Relaxed structures: P63/mmc Hf(0001) on P4/nmm NdSF(001)

5 cells of Hf(0001) on 3 of NdSF(001), with [1-100] along [110]; the film is strained by +4.8% and +0.9% in the plane and −1.2% along its normal. The learned potential PET-MAD placed the film on the substrate, for up to three pairs of terminations. DFT then relaxed up to 6 Å on each side of the interface, with the rest of the substrate held and the rest of the film rigid, and the same atoms of each slab alone.

The interface (F18Hf25Nd18S18), relaxed in r2SCAN+rVV10:
79
Lattice="3.932 3.932 0 -7.8641 3.932 0 0 0 44.8" pbc="T T F"
S -5.893 3.931 6.779
S -1.961 3.931 6.779
S 1.971 3.931 6.779
Nd 0.005 1.96 7.732
Nd -3.926 5.892 7.732
Nd 0.006 5.892 7.732
F -1.963 1.962 9.39
F -3.925 3.928 9.391
F 0.007 3.928 9.391
F -5.895 5.894 9.39
F -1.963 5.894 9.39
F -3.925 7.86 9.391
Nd -5.898 3.93 11.031
Nd -1.966 3.93 11.031
Nd 1.966 3.93 11.031
S -3.932 1.966 11.928
S 0 1.966 11.928
S -3.932 5.898 11.928
S -5.898 3.932 13.98
S -1.966 3.932 13.98
S 1.966 3.932 13.98
Nd -3.932 1.966 14.831
Nd 0 1.966 14.831
Nd -3.932 5.898 14.831
F 0 0 16.404
F -1.966 1.966 16.404
F 1.966 1.966 16.404
F -3.932 3.932 16.404
F 0 3.932 16.404
F -1.966 5.898 16.404
Nd -5.898 3.932 17.976
Nd -1.966 3.932 17.976
Nd 1.966 3.932 17.976
S -3.932 1.966 18.827
S 0 1.966 18.827
S -3.932 5.898 18.827
S -5.898 3.932 20.879
S -1.966 3.932 20.879
S 1.966 3.932 20.879
Nd -3.928 1.967 21.676
Nd 0.002 1.969 21.677
Nd -3.934 5.895 21.674
F -1.926 1.979 23.34
F 0.013 3.968 23.338
F 1.946 1.947 23.358
F -3.947 3.911 23.356
F -1.975 5.905 23.358
F -3.921 7.855 23.358
Nd -5.894 3.926 24.842
Nd 1.983 3.927 24.812
Nd -1.97 3.95 24.817
S -3.777 1.947 25.959
S -0.016 2.111 25.971
S -4.017 5.819 25.952
Hf 1.789 2.062 27.91
Hf -3.827 3.739 27.913
Hf -1.536 1.358 27.976
Hf -0.594 4.355 27.97
Hf -2.981 6.835 28.128
Hf 0.32 0.83 30.384
Hf -2.045 3.127 30.371
Hf 1.176 3.832 30.372
Hf -4.418 5.393 30.402
Hf -1.118 6.2 30.384
Hf -1.425 1.321 32.879
Hf 1.72 2.107 32.879
Hf -3.784 3.68 32.879
Hf -0.639 4.466 32.879
Hf -2.998 6.825 32.879
Hf 0.368 0.755 35.416
Hf -1.991 3.115 35.416
Hf 1.154 3.901 35.416
Hf -4.351 5.474 35.416
Hf -1.205 6.26 35.416
Hf -1.442 1.304 37.792
Hf 1.704 2.09 37.792
Hf -3.801 3.663 37.792
Hf -0.655 4.449 37.792
Hf -3.015 6.809 37.792

The strained slab of P63/mmc Hf(0001) alone (Hf25), relaxed in r2SCAN+rVV10:
25
Lattice="3.932 3.932 0 -7.8641 3.932 0 0 0 23.04" pbc="T T F"
Hf -1.421 1.314 6.67
Hf 1.725 2.1 6.669
Hf -3.78 3.673 6.67
Hf -0.635 4.458 6.669
Hf -2.994 6.818 6.669
Hf 0.372 0.748 9.005
Hf -1.987 3.107 9.006
Hf 1.158 3.893 9.005
Hf -4.347 5.466 9.006
Hf -1.201 6.253 9.005
Hf -1.41 1.318 11.519
Hf 1.736 2.104 11.519
Hf -3.769 3.677 11.519
Hf -0.623 4.463 11.519
Hf -2.982 6.822 11.519
Hf 0.384 0.752 14.057
Hf -1.976 3.112 14.057
Hf 1.17 3.898 14.057
Hf -4.335 5.471 14.057
Hf -1.189 6.257 14.057
Hf -1.426 1.301 16.433
Hf 1.719 2.087 16.433
Hf -3.785 3.66 16.433
Hf -0.64 4.446 16.433
Hf -2.999 6.806 16.433
